Relaxed point defects in O2Sr2SeZn (R3m)

Each is one defect in a periodic cell, named by the atoms that it adds and removes. Nearby atoms may have rearranged, and its site needn't be the most stable one. Unless it was free, the lattice is the bulk crystal's, which may come from another functional.

Sr in place of one O atom (O15Se8Sr17Zn8, charge +4), loosely relaxed in r2SCAN:
48
Lattice="-7.764 -6.7238 0 7.764 -6.7238 0 1.941 -5.6032 9.0224" pbc="T T T"
O 0 -6.793 0.024
O 1.893 -3.37 0.031
Sr -0.075 -4.525 0.845
Sr -1.964 -7.855 0.876
Sr 2.053 -7.62 0.875
Sr -3.937 -4.663 0.86
Sr -5.738 -7.944 0.96
Sr 3.744 -4.366 1.035
Sr 0.355 -10.634 1.225
Sr 5.514 -8.373 1.22
O -1.818 -12.383 2.407
O 1.878 -12.277 2.565
O -3.941 -8.979 2.61
O -0.102 -2.205 2.583
O -1.971 -5.638 2.67
O 2.07 -5.592 2.73
O 0.034 -8.954 2.801
O 3.893 -8.957 2.837
Sr 0.002 -6.719 3.712
Sr 1.876 -3.307 3.744
Sr -0.003 -13.434 3.754
Sr -1.951 -10.082 3.784
Sr -3.889 -6.715 3.768
Sr 3.985 -6.698 3.822
Sr 5.802 -10.202 3.885
Sr 2.019 -10.056 3.976
Se 1.958 -14.55 6.038
Se -0.026 -11.254 6.047
Se 7.744 -11.166 5.991
Se -1.925 -7.847 5.983
Se 5.834 -7.9 6.072
Se 3.873 -11.249 6.171
Se -3.812 -11.107 6.181
Zn 2.013 -5.615 6.215
Se 1.93 -7.903 6.253
Zn 0.047 -15.53 7.112
Zn -1.904 -12.422 7.119
Zn 5.775 -12.426 7.07
Zn -0.142 -9.059 7.114
Zn 3.897 -15.499 7.164
Zn 1.884 -12.358 7.171
Zn 3.964 -9.013 7.189
O 6.106 -12.275 8.949
Sr 8.243 -11.434 8.894
O 0.131 -15.872 8.99
O 4.076 -15.462 9.021
O -1.981 -12.461 8.984
O -0.09 -9.125 8.972

Sr in place of one O atom (O15Se8Sr17Zn8, charge -2), loosely relaxed in r2SCAN:
48
Lattice="-7.764 -6.7238 0 7.764 -6.7238 0 1.941 -5.6032 9.0224" pbc="T T T"
Sr -1.968 -7.93 0.688
Sr -3.872 -4.551 0.706
Sr 1.991 -7.752 0.816
Sr -0.065 -4.559 0.837
Sr -5.811 -7.848 0.92
Sr 5.731 -8.217 1.038
Sr 3.533 -4.241 1.118
Sr 0.434 -10.878 1.395
O -1.913 -10.182 1.41
O -1.844 -12.805 2.498
O 2.032 -12.308 2.639
O 4.022 -9.088 2.628
O -4.235 -8.872 2.602
O -1.883 -5.632 2.563
O 1.956 -5.534 2.566
O -0.068 -2.34 2.595
O 0.445 -8.861 2.768
Sr -1.874 -10.041 3.692
Sr 3.91 -6.771 3.688
Sr -3.822 -6.737 3.696
Sr 0.023 -13.552 3.761
Sr 5.886 -10.204 3.841
Sr 0.091 -6.723 3.788
Sr 1.858 -3.345 3.907
Sr 2.167 -10.037 3.964
Se -3.754 -11.218 5.733
Se 2.09 -14.463 5.782
Se 5.761 -7.865 5.84
Se -1.943 -7.904 5.927
Se 7.79 -11.27 5.983
Se 0.026 -11.249 5.959
Se 2.001 -7.808 6.01
Se 3.954 -11.246 6.139
Zn -1.996 -12.387 6.948
Zn 0.038 -8.915 6.939
Zn 5.894 -12.489 7.013
Zn 1.938 -12.398 7.027
Zn 3.893 -8.915 7.051
Zn 0.144 -15.422 7.198
Zn 2.761 -16.167 7.604
Zn -5.388 -11.937 7.592
O -2.002 -12.4 8.844
O 0.008 -9.098 8.825
O 1.949 -12.379 8.911
O 5.947 -12.288 8.939
O 3.755 -8.892 8.931
O 4.009 -15.541 9.013
Sr 7.901 -10.935 8.989

Sr in place of one O atom (O15Se8Sr17Zn8, charge +3, atomic moments summing to 0.4 μB), loosely relaxed in r2SCAN:
48
Lattice="-7.764 -6.7238 0 7.764 -6.7238 0 1.941 -5.6032 9.0224" pbc="T T T"
O -1.864 -10.168 0
O -0.019 -6.771 0
Sr 6.109 -5.737 0.045
Sr -5.835 -7.857 0.902
Sr -1.981 -7.828 0.858
Sr 2.006 -7.646 0.87
Sr -3.889 -4.652 0.87
Sr -0.066 -4.528 0.882
Sr 3.606 -4.298 1.023
Sr 0.393 -10.696 1.117
Sr 5.555 -8.382 1.184
O -1.859 -12.371 2.512
O 1.896 -12.293 2.565
O -3.964 -8.993 2.609
O -0.114 -2.232 2.636
O 0.097 -8.962 2.701
O -1.963 -5.648 2.679
O 2.019 -5.56 2.655
O 3.94 -8.995 2.812
Sr -1.914 -10.09 3.714
Sr 0.029 -6.731 3.732
Sr -0.001 -13.448 3.77
Sr -3.89 -6.746 3.764
Sr 3.93 -6.697 3.818
Sr 1.88 -3.32 3.812
Sr 5.835 -10.205 3.932
Sr 2.036 -10.095 3.917
Se -0.001 -11.254 6.013
Se -3.792 -11.132 6.027
Se -1.892 -7.86 5.957
Se 1.978 -14.573 6.062
Se 7.837 -11.23 6.077
Se 1.945 -7.875 6.051
Se 5.839 -7.881 6.077
Se 3.887 -11.253 6.168
Zn 2.161 -5.67 6.919
Zn 0.043 -15.585 7.106
Zn 3.966 -15.594 7.115
Zn -1.918 -12.362 7.095
Zn 1.894 -12.357 7.148
Zn 5.807 -12.429 7.059
Zn -0.035 -9.034 7.067
Zn 3.886 -8.966 7.121
O -0.054 -9.14 8.93
O 4.127 -15.486 8.979
O -1.998 -12.431 8.965
O 5.982 -12.298 8.969
O 3.751 -8.903 8.99

Sr in place of one O atom (O15Se8Sr17Zn8, charge +1, atomic moments summing to 0.4 μB), loosely relaxed in r2SCAN:
48
Lattice="-7.764 -6.7238 0 7.764 -6.7238 0 1.941 -5.6032 9.0224" pbc="T T T"
Sr 6.052 -5.718 0.038
Sr -1.978 -7.837 0.842
Sr -5.846 -7.811 0.944
Sr 1.988 -7.742 0.852
Sr -3.849 -4.617 0.886
Sr -0.027 -4.55 0.916
Sr 3.611 -4.29 1.039
Sr 0.419 -10.834 1.094
Sr 5.681 -8.373 1.133
O -2.058 -12.244 2.58
O -3.973 -8.967 2.625
O 1.965 -5.564 2.606
O 2.022 -12.231 2.66
O 0.128 -8.971 2.653
O 3.972 -9.005 2.743
O -1.959 -5.667 2.676
O -0.121 -2.36 2.723
Sr -0.053 -13.426 3.635
Sr -1.923 -10.063 3.702
Sr -3.891 -6.738 3.804
Sr 0.041 -6.733 3.752
Sr 3.889 -6.686 3.792
Sr 2.061 -10.069 3.916
Sr 1.863 -3.356 3.855
Sr 5.835 -10.211 3.956
Se -3.794 -11.143 5.899
Se 1.953 -14.565 6.049
Se -0.004 -11.262 5.981
Se -1.889 -7.852 5.989
Se 1.942 -7.83 5.988
Se 7.799 -11.232 6.073
Se 5.816 -7.846 6.054
Se 3.873 -11.23 6.188
Zn 0.044 -9.022 7.032
Zn 3.946 -15.691 7.057
Zn 0.002 -15.629 7.065
Zn 5.822 -12.395 7.063
Zn -1.977 -12.318 7.07
Zn 1.881 -12.345 7.124
Zn 3.834 -8.902 7.122
Zn 2.355 -5.693 7.394
O 4.11 -15.565 8.927
O -1.981 -12.39 8.946
O 0.002 -9.162 8.902
O 0.072 -15.728 8.995
O 1.924 -12.374 9.002
O 5.933 -12.349 8.986
O 3.749 -8.884 8.999

Sr in place of one O atom (O15Se8Sr17Zn8, charge -1, atomic moments summing to 0.5 μB), loosely relaxed in r2SCAN:
48
Lattice="-7.764 -6.7238 0 7.764 -6.7238 0 1.941 -5.6032 9.0224" pbc="T T T"
Sr -1.964 -7.936 0.627
Sr -3.88 -4.545 0.727
Sr 1.989 -7.777 0.812
Sr -0.094 -4.554 0.824
Sr -5.83 -7.834 0.931
Sr 5.718 -8.221 1.084
Sr 3.485 -4.273 1.114
O -1.974 -10.193 1.335
Sr 0.394 -10.874 1.381
O -1.828 -12.799 2.502
O 2.004 -12.282 2.635
O -4.226 -8.87 2.608
O -1.864 -5.607 2.551
O 1.996 -5.561 2.603
O -0.064 -2.312 2.614
O 4.006 -9.049 2.672
O 0.39 -8.887 2.763
Sr -1.916 -10.016 3.639
Sr -3.806 -6.702 3.65
Sr 0.037 -13.527 3.793
Sr 5.89 -10.195 3.849
Sr 0.093 -6.715 3.759
Sr 3.945 -6.747 3.765
Sr 1.859 -3.344 3.885
Sr 2.147 -10.038 3.971
Se 2.148 -14.431 5.762
Se -3.765 -11.165 5.819
Se -1.931 -7.894 5.898
Se 7.796 -11.282 5.972
Se 0.015 -11.219 5.968
Se 5.869 -7.875 6
Se 2.008 -7.776 6.039
Se 3.965 -11.218 6.138
Zn 5.874 -12.504 7.009
Zn 1.949 -12.355 7.016
Zn -1.991 -12.343 6.996
Zn 0.01 -8.901 6.957
Zn 0.353 -15.535 7.117
Zn 3.895 -8.913 7.066
Zn 2.833 -16.19 7.537
Zn 2.275 -5.422 7.451
O -0.012 -9.075 8.838
O -2.008 -12.389 8.888
O 1.961 -12.378 8.901
O 5.932 -12.302 8.931
O 3.732 -8.875 8.942
O 3.971 -15.59 8.981
Sr 7.878 -10.979 9

Sr in place of one O atom (O15Se8Sr17Zn8, charge -3, atomic moments summing to 0.4 μB), relaxed in r2SCAN:
48
Lattice="-7.764 -6.7238 0 7.764 -6.7238 0 1.941 -5.6032 9.0224" pbc="T T T"
Sr -1.971 -7.913 0.7
Sr 2.011 -7.743 0.789
Sr -3.848 -4.534 0.763
Sr -5.828 -7.821 0.908
Sr -0.039 -4.554 0.854
Sr 5.751 -8.196 1.075
Sr 3.597 -4.264 1.136
Sr 0.516 -10.847 1.378
O -1.84 -10.165 1.365
O 1.916 -5.537 2.537
O -2.062 -12.69 2.606
O 4.031 -9.088 2.629
O -4.218 -8.869 2.579
O -1.875 -5.651 2.556
O -0.113 -2.404 2.63
O 2.133 -12.212 2.672
O 0.496 -8.852 2.77
Sr -0.043 -13.513 3.633
Sr -1.869 -10.084 3.654
Sr 3.813 -6.776 3.742
Sr -3.812 -6.745 3.707
Sr 0.078 -6.736 3.793
Sr 5.865 -10.236 3.865
Sr 1.846 -3.348 3.881
Sr 2.191 -10.055 3.99
Se 2.014 -14.449 5.728
Se -3.762 -11.169 5.672
Se 5.738 -7.855 5.83
Se -0.015 -11.274 5.943
Se -1.954 -7.911 5.922
Se 7.795 -11.26 5.978
Se 1.952 -7.842 6.02
Se 3.948 -11.246 6.186
Zn -0.003 -8.959 6.948
Zn 5.928 -12.482 7.01
Zn -2.081 -12.391 6.963
Zn 1.904 -12.406 7.016
Zn 3.882 -8.884 7.075
Zn 0.138 -15.418 7.228
Zn 2.781 -16.211 7.564
Zn -5.295 -12.07 7.55
O 0.024 -9.08 8.844
O -1.992 -12.365 8.856
O 1.947 -12.378 8.905
O 5.991 -12.299 8.937
O 4.059 -15.528 8.965
Sr 7.992 -10.978 9.011
O 3.782 -8.906 8.959

Sr in place of one Se atom (O16Se7Sr17Zn8, charge +2), loosely relaxed in r2SCAN:
48
Lattice="-7.764 -6.7238 0 7.764 -6.7238 0 1.941 -5.6032 9.0224" pbc="T T T"
O -3.854 -6.739 0.014
O 1.949 -3.478 0.018
Sr -0.278 -4.34 0.494
Sr -5.833 -7.883 0.811
Sr -1.901 -7.88 0.876
Sr 5.862 -7.767 0.896
Sr -3.926 -4.487 0.88
Sr -0.019 -11.222 1.076
Sr 3.922 -4.434 1.102
Sr 1.841 -7.711 1.181
O -0.046 -2.274 2.527
O 3.905 -8.995 2.649
O -1.924 -5.579 2.574
O -1.859 -12.342 2.702
O 1.957 -12.328 2.658
O -3.823 -9.028 2.674
O 0.065 -8.958 2.66
O 2.053 -5.743 2.78
Sr -3.85 -6.739 3.592
Sr 1.929 -3.423 3.606
Sr 5.855 -10.127 3.707
Sr 0.046 -13.5 3.765
Sr 1.986 -10.101 3.818
Sr 3.976 -6.805 3.836
Sr -0.012 -6.738 3.82
Sr -1.868 -10.063 3.87
Se 2.144 -14.624 5.994
Se -3.793 -11.356 6.02
Se 3.995 -11.36 6.015
Se 7.938 -11.19 5.988
Se 0.121 -11.337 6.082
Se 2.058 -7.96 6.109
Se 5.929 -7.937 6.11
Zn -0.266 -8.849 6.526
Zn 0.141 -15.644 7.147
Zn 1.977 -5.762 7.123
Zn -1.813 -12.377 7.169
Zn 2.019 -12.411 7.162
Zn 3.992 -9.02 7.166
Zn 3.245 -16.311 7.281
Zn 6.012 -11.328 7.278
Sr 5.266 -14.183 7.516
O -0.502 -8.649 8.537
O 3.852 -15.619 8.899
O 5.82 -12.256 8.897
O 1.973 -18.983 8.976
O 0.039 -15.765 9.002
O 1.977 -12.293 9.02

Sr in place of one Se atom (O16Se7Sr17Zn8, charge +4), loosely relaxed in r2SCAN:
48
Lattice="-7.764 -6.7238 0 7.764 -6.7238 0 1.941 -5.6032 9.0224" pbc="T T T"
O -3.888 -6.727 0.035
O -0.032 -6.658 0.022
Sr -5.843 -7.911 0.808
Sr -1.944 -7.901 0.853
Sr 0.037 -11.209 0.963
Sr 1.865 -7.771 0.984
Sr 5.91 -7.772 1.015
Sr -3.879 -4.542 0.987
Sr 3.859 -4.456 0.977
Sr -0.01 -4.441 0.984
O -1.91 -12.353 2.619
O 1.933 -12.272 2.626
O 3.871 -8.932 2.64
O 1.946 -5.613 2.624
O -0.029 -2.26 2.619
O -3.85 -9.025 2.665
O 0.005 -8.951 2.668
O -1.977 -5.569 2.689
Sr -3.953 -6.721 3.598
Sr 0.016 -6.673 3.637
Sr 0.023 -13.474 3.73
Sr -1.918 -10.166 3.663
Sr 1.947 -3.346 3.727
Sr 1.955 -10.057 3.754
Sr 5.787 -10.055 3.78
Sr 3.916 -6.746 3.758
Se 1.952 -14.533 6.008
Se 3.833 -11.287 5.989
Se 7.796 -11.258 5.989
Se -3.84 -11.242 6.012
Se -0.038 -11.244 6.02
Se 1.91 -7.802 6
Se 5.83 -7.846 6.069
Zn -0.025 -15.685 7.128
Zn 3.914 -8.967 7.086
Zn 3.257 -16.068 7.189
Zn -1.937 -12.356 7.202
Zn 1.94 -12.343 7.195
Zn 5.812 -11.488 7.21
Zn 0.659 -9.37 7.201
Zn 1.928 -5.609 7.166
Sr -1.912 -7.777 7.46
O 4.102 -15.534 8.755
O 5.828 -12.497 8.783
O -0.18 -8.825 8.771
O 3.857 -9.06 8.944
O 1.964 -19.001 9.013
O 0.022 -15.783 8.986

Sr in place of one Se atom (O16Se7Sr17Zn8, charge +3, atomic moments summing to 0.3 μB), loosely relaxed in r2SCAN:
48
Lattice="-7.764 -6.7238 0 7.764 -6.7238 0 1.941 -5.6032 9.0224" pbc="T T T"
O -3.866 -6.734 0.01
O 0.001 -6.69 0.007
Sr -5.828 -7.893 0.811
Sr -0.133 -4.417 0.803
Sr -1.925 -7.897 0.857
Sr -3.922 -4.527 0.935
Sr 0.003 -11.206 1.032
Sr 5.877 -7.772 0.956
Sr 3.897 -4.436 1.045
Sr 1.843 -7.741 1.104
O 1.967 -12.306 2.645
O 3.892 -8.961 2.639
O -1.932 -5.548 2.609
O -0.025 -2.275 2.568
O -1.887 -12.331 2.663
O -3.834 -9.039 2.652
O 0.053 -8.969 2.663
O 1.978 -5.671 2.693
Sr -3.864 -6.748 3.598
Sr 0.039 -13.485 3.72
Sr 5.827 -10.078 3.738
Sr -0.014 -6.721 3.741
Sr 1.947 -3.39 3.675
Sr -1.879 -10.079 3.797
Sr 1.982 -10.089 3.782
Sr 3.941 -6.76 3.774
Se 2.05 -14.57 5.982
Se -3.827 -11.298 6.018
Se 0.059 -11.335 6.035
Se 3.924 -11.32 6.006
Se 7.864 -11.226 6.005
Se 2.02 -7.866 6.037
Se 5.873 -7.89 6.081
Zn 0.241 -9.153 6.903
Zn 0.063 -15.65 7.118
Zn 3.947 -9.002 7.132
Zn 3.211 -16.198 7.234
Zn -1.89 -12.37 7.171
Zn 2.003 -12.38 7.179
Zn 1.953 -5.681 7.158
Zn 5.917 -11.385 7.266
Sr 5.502 -14.32 7.455
O -0.394 -8.72 8.623
O 3.935 -15.58 8.837
O 5.809 -12.357 8.863
O 1.964 -18.996 9.01
O 0.033 -15.774 8.976
O 3.881 -9.064 8.997

Sr in place of one Se atom (O16Se7Sr17Zn8, charge +1, atomic moments summing to 0.6 μB), loosely relaxed in r2SCAN:
48
Lattice="-7.764 -6.7238 0 7.764 -6.7238 0 1.941 -5.6032 9.0224" pbc="T T T"
O -1.849 -10.11 0.012
O -3.861 -6.707 0.021
O 1.905 -3.422 0.18
Sr -0.299 -4.333 0.453
Sr -5.86 -7.831 0.809
Sr -1.882 -7.848 0.849
Sr 5.845 -7.764 0.905
Sr -3.921 -4.428 0.854
Sr 0.022 -11.187 1.047
Sr 1.857 -7.701 1.15
Sr 3.953 -4.424 1.117
O -1.912 -5.59 2.548
O 1.937 -12.328 2.612
O -0.076 -2.24 2.56
O -1.869 -12.325 2.694
O -3.817 -9.053 2.694
O 0.086 -8.975 2.653
O 3.902 -9.029 2.656
O 2.055 -5.784 2.809
Sr -3.871 -6.76 3.533
Sr 1.892 -3.447 3.592
Sr 5.852 -10.136 3.73
Sr 0.029 -13.483 3.761
Sr 1.998 -10.118 3.84
Sr 0.002 -6.765 3.811
Sr 3.979 -6.832 3.839
Sr -1.856 -10.057 3.869
Se 3.971 -11.538 5.891
Se 2.044 -14.674 5.954
Se -3.821 -11.353 6.011
Se 7.854 -11.321 6.004
Se 0.106 -11.331 6.084
Se 5.954 -7.856 6.062
Se 2.195 -8.05 6.22
Zn -0.204 -8.825 6.517
Zn 2.017 -12.452 7.109
Zn 1.954 -5.798 7.114
Zn 3.274 -16.241 7.226
Zn 0.011 -15.783 7.167
Zn -1.838 -12.342 7.168
Zn 4.226 -9.119 7.339
Sr 5.322 -14.078 7.427
Zn 5.858 -11.092 7.427
O -0.457 -8.644 8.533
O 3.895 -15.559 8.843
O 5.793 -12.311 8.943
O 1.949 -18.963 8.971
O 1.988 -12.288 8.974

Zn in place of one O atom (O15Se8Sr16Zn9, charge +2), relaxed in r2SCAN:
48
Lattice="-7.764 -6.7238 0 7.764 -6.7238 0 1.941 -5.6032 9.0224" pbc="T T T"
O -1.991 -10.116 0.016
O 1.973 -10.128 0.04
O -0.009 -6.694 0.013
O -3.808 -6.647 0.011
O 3.809 -6.641 0.009
Sr -3.721 -4.392 0.8
Sr 3.726 -4.382 0.805
Sr -0.034 -11.114 0.932
Sr -1.914 -7.861 0.879
Sr 1.906 -7.849 0.866
Sr -5.581 -7.742 1.113
Sr 5.589 -7.736 1.098
Sr 0 -4.575 1.08
O -1.903 -12.367 2.642
O -0.032 -9.028 2.61
O 3.96 -8.946 2.625
O 1.941 -12.417 2.661
O -3.937 -8.949 2.658
O -1.913 -5.54 2.689
O 1.906 -5.539 2.676
O 0.012 -2.22 2.726
Sr 1.972 -10.133 3.655
Sr 0.017 -13.467 3.847
Sr -1.965 -10.109 3.75
Sr -0.007 -6.75 3.787
Sr -3.833 -6.691 3.822
Sr 3.851 -6.659 3.79
Sr -5.843 -10.064 3.884
Sr 5.855 -10.059 3.861
Se 1.942 -7.938 5.822
Se 1.951 -14.561 6.137
Se -3.912 -11.229 6.137
Se -0.015 -11.234 6.052
Se 3.875 -11.234 6.076
Se 7.794 -11.241 6.139
Se -1.959 -7.853 6.104
Se 5.836 -7.835 6.113
Zn -0.022 -9.016 6.974
Zn 3.912 -8.999 6.977
Zn 0.019 -15.702 7.158
Zn 3.869 -15.708 7.177
Zn -1.951 -12.325 7.162
Zn 1.92 -12.301 7.164
Zn 5.83 -12.325 7.157
Zn 1.943 -5.592 7.267
Zn 1.944 -7.646 8.405
O 0.316 -8.733 8.864
O 3.572 -8.734 8.869

Zn in place of one O atom (O15Se8Sr16Zn9, charge +4), loosely relaxed in r2SCAN:
48
Lattice="-7.764 -6.7238 0 7.764 -6.7238 0 1.941 -5.6032 9.0224" pbc="T T T"
O 2.254 -9.857 0.015
O -3.896 -6.867 0.004
O -0.195 -6.589 0.015
O -2.24 -3.149 0.007
O -1.903 -10.209 0.117
O -7.542 -6.629 0.056
O 1.904 -3.501 0.093
Sr 0.213 -11.095 0.884
Sr -1.994 -7.949 0.922
Sr 3.874 -4.616 0.914
Sr -0.203 -4.354 0.893
Sr -5.758 -7.995 0.959
Sr 1.628 -7.576 0.994
Sr 6.14 -7.59 1.013
Sr -3.886 -4.832 1.026
O -3.897 -8.973 2.733
O 7.689 -8.966 2.727
O 0.096 -8.942 2.706
O -1.98 -12.441 2.769
O 1.989 -12.216 2.768
O 1.998 -5.707 2.77
O -1.994 -5.519 2.761
Sr -1.944 -10.102 3.706
Sr 1.96 -3.372 3.78
Sr 0.031 -13.45 3.874
Sr -3.904 -6.743 3.883
Sr 0.001 -6.715 3.853
Sr 1.726 -10.189 4.044
Sr 6.055 -10.213 4.059
Sr 3.893 -6.479 4.074
Se -1.939 -7.851 6.031
Se 3.863 -11.216 6.124
Se 5.812 -7.912 6.133
Se 1.891 -14.561 6.181
Se -0.093 -11.214 6.157
Se 7.853 -11.243 6.213
Se -3.858 -11.133 6.161
Se 1.976 -7.864 6.178
Zn 3.799 -15.652 7.116
Zn 5.838 -12.23 7.086
Zn 0.062 -9.005 7.109
Zn -2.002 -12.411 7.168
Zn 1.872 -12.294 7.171
Zn 3.905 -9.02 7.248
Zn 2.057 -5.621 7.217
Zn -0.004 -15.721 7.266
Zn 5.835 -14.529 8.536
O 5.826 -12.634 9.011

Zn in place of one O atom (O15Se8Sr16Zn9, charge -2), loosely relaxed in r2SCAN:
48
Lattice="-7.764 -6.7238 0 7.764 -6.7238 0 1.941 -5.6032 9.0224" pbc="T T T"
O -1.975 -10.029 0.139
O 1.913 -10.084 0.162
O 2.171 -3.479 0.726
Sr 1.999 -7.781 0.787
Sr -3.806 -4.433 0.756
Sr -0.017 -4.432 0.752
Sr 5.815 -7.919 0.917
Sr -2.015 -7.801 0.857
Sr 4.089 -4.707 0.973
Sr -5.655 -7.818 1.127
Sr -0.054 -11.056 1.2
O -0.073 -9.018 2.647
O 3.957 -8.984 2.579
O 7.673 -8.881 2.632
O 2.039 -5.813 2.642
O -2.036 -5.486 2.573
O -1.915 -12.373 2.687
O 1.855 -12.412 2.713
O -3.8 -8.752 2.786
Sr 1.98 -3.446 3.501
Sr -0.052 -6.72 3.565
Sr 1.974 -10.111 3.664
Sr 5.814 -10.055 3.797
Sr -0.038 -13.489 3.918
Sr -1.978 -10.003 3.883
Sr 3.882 -6.829 3.877
Sr -3.857 -6.613 3.903
Se 1.677 -7.953 5.542
Se 7.714 -11.261 5.757
Se -3.906 -11.302 5.925
Se 1.979 -14.497 5.965
Se -0.045 -11.231 6.068
Se -2.092 -7.867 6.063
Se 3.869 -11.014 6.246
Se 5.934 -7.993 6.219
Zn -0.078 -8.881 6.94
Zn 5.866 -12.352 6.99
Zn -2.035 -12.448 7.067
Zn 1.946 -12.303 7.095
Zn 0.472 -15.997 7.355
Zn 3.106 -16.173 7.491
Zn 2.382 -7.036 7.645
Zn 1.694 -4.781 7.597
Zn 4.026 -8.722 7.731
O 0.038 -8.895 8.838
O 5.942 -12.396 8.887
O -1.993 -12.282 8.956
O 1.914 -12.322 8.999

Zn in place of one O atom (O15Se8Sr16Zn9, charge -4), loosely relaxed in r2SCAN:
48
Lattice="-7.764 -6.7238 0 7.764 -6.7238 0 1.941 -5.6032 9.0224" pbc="T T T"
O 1.952 -10.09 0.099
O -1.943 -10.035 0.082
Sr 0.126 -4.454 0.478
O 2.282 -3.392 0.539
Sr 1.987 -7.82 0.826
Sr 5.809 -7.985 0.908
Sr -2.059 -7.809 0.888
Sr 4.098 -4.671 0.924
Sr -3.903 -4.571 0.89
Sr -5.743 -7.819 1.058
Sr -0.019 -11.049 1.189
O -1.868 -3.534 1.166
O 1.977 -5.68 2.504
O -0.053 -9.01 2.599
O 3.769 -8.875 2.612
O -1.861 -12.265 2.653
O 1.885 -12.337 2.666
O 7.901 -8.676 2.705
O -2.177 -5.857 2.734
O -3.821 -8.839 2.773
Sr 5.819 -10.114 3.496
Sr -0.067 -6.7 3.546
Sr 1.964 -3.401 3.515
Sr 1.981 -10.054 3.75
Sr 3.897 -6.731 3.739
Sr -0.022 -13.392 3.937
Sr -1.939 -9.967 3.871
Sr -3.938 -6.719 3.971
Se 1.818 -7.764 5.36
Se 7.654 -11.178 5.747
Se -3.876 -11.228 5.834
Se 1.897 -14.537 5.996
Se -2.034 -7.853 6.035
Se 5.823 -7.928 6.004
Se -0.036 -11.102 6.151
Se 3.85 -11.047 6.203
Zn -2.041 -12.441 6.993
Zn 5.859 -12.355 6.991
Zn 1.919 -12.342 7.066
Zn 0.069 -8.584 7.106
Zn 0.64 -16.184 7.408
Zn 3.171 -16.23 7.452
Zn 4.002 -8.573 7.579
Zn 1.831 -4.954 7.603
Zn 2.002 -7.326 7.73
O 5.898 -12.401 8.893
O -2.013 -12.339 8.885
O 1.89 -12.412 8.969

Zn in place of one O atom (O15Se8Sr16Zn9, charge +3, atomic moments summing to 0.2 μB), loosely relaxed in r2SCAN:
48
Lattice="-7.764 -6.7238 0 7.764 -6.7238 0 1.941 -5.6032 9.0224" pbc="T T T"
O -3.892 -6.816 0.033
O -1.912 -10.189 0.116
O -7.592 -6.635 0.07
O -0.16 -6.619 0.056
O 1.913 -3.476 0.087
Sr 0.18 -11.11 0.899
Sr 3.873 -4.619 0.901
Sr -0.17 -4.375 0.905
Sr -5.767 -7.962 0.964
Sr -1.995 -7.93 0.955
Sr 1.679 -7.63 1.047
Sr 6.093 -7.637 1.06
Sr -3.884 -4.765 1.085
O -3.896 -8.97 2.742
O 0.064 -8.941 2.712
O -0.046 -2.236 2.72
O -1.963 -12.414 2.751
O 1.971 -12.241 2.768
O 1.987 -5.673 2.75
O -1.984 -5.537 2.766
Sr -1.937 -10.116 3.725
Sr -0.007 -6.69 3.845
Sr 1.951 -3.38 3.785
Sr 0.036 -13.434 3.87
Sr -3.905 -6.743 3.881
Sr 5.966 -10.15 3.996
Sr 1.812 -10.136 3.986
Sr 3.897 -6.593 3.989
Se -1.933 -7.862 6.023
Se -3.86 -11.179 6.138
Se 1.9 -14.571 6.178
Se -0.054 -11.225 6.15
Se 3.857 -11.225 6.16
Se 7.833 -11.217 6.189
Se 5.822 -7.887 6.169
Se 1.963 -7.84 6.191
Zn 3.804 -15.701 7.091
Zn 5.841 -12.233 7.067
Zn 0.076 -9.02 7.098
Zn -1.974 -12.38 7.191
Zn 1.891 -12.32 7.213
Zn 3.895 -9.002 7.236
Zn 2.02 -5.603 7.228
Zn -0.016 -15.704 7.265
Zn 5.832 -14.545 8.538
O 4.175 -15.484 8.997
O 5.83 -12.637 8.982
O -0.287 -8.775 9.003

Zn in place of one O atom (O15Se8Sr16Zn9, charge +1, atomic moments summing to 0.5 μB), loosely relaxed in r2SCAN:
48
Lattice="-7.764 -6.7238 0 7.764 -6.7238 0 1.941 -5.6032 9.0224" pbc="T T T"
O -2.025 -10.052 0.019
O -0.003 -6.691 0.003
O -3.84 -6.641 0
O 1.99 -10.068 0.083
Sr -3.712 -4.371 0.785
Sr 3.728 -4.368 0.81
Sr -1.936 -7.81 0.88
Sr 1.939 -7.792 0.868
Sr -0.056 -10.989 0.999
Sr -5.661 -7.738 1.068
Sr 5.667 -7.72 1.054
Sr 0.004 -4.551 1.06
O -3.947 -8.946 2.646
O 3.987 -8.946 2.607
O 1.916 -5.559 2.647
O -1.899 -12.35 2.674
O 1.947 -12.441 2.686
O -0.051 -8.999 2.664
O -1.927 -5.556 2.663
O 0.003 -2.236 2.739
Sr 1.993 -10.155 3.635
Sr 0.024 -13.474 3.843
Sr -1.995 -10.109 3.796
Sr -3.85 -6.706 3.809
Sr -0.01 -6.745 3.789
Sr 3.878 -6.667 3.78
Sr 5.853 -10.082 3.856
Sr 1.93 -3.361 3.863
Se 1.953 -8.027 5.743
Se 1.947 -14.592 6.139
Se -3.918 -11.266 6.124
Se -0.015 -11.256 6.051
Se 3.884 -11.27 6.062
Se 7.807 -11.285 6.114
Se -1.997 -7.887 6.1
Se 5.847 -7.86 6.09
Zn -0.026 -9.012 6.93
Zn 3.922 -9.02 6.941
Zn -1.976 -12.34 7.145
Zn 5.862 -12.345 7.131
Zn 0.026 -15.775 7.163
Zn 3.823 -15.782 7.223
Zn 1.927 -12.326 7.152
Zn 1.95 -5.272 7.757
Zn 1.95 -7.65 8.251
O 0.298 -8.782 8.827
O 3.599 -8.792 8.836
O 5.786 -12.237 9.01
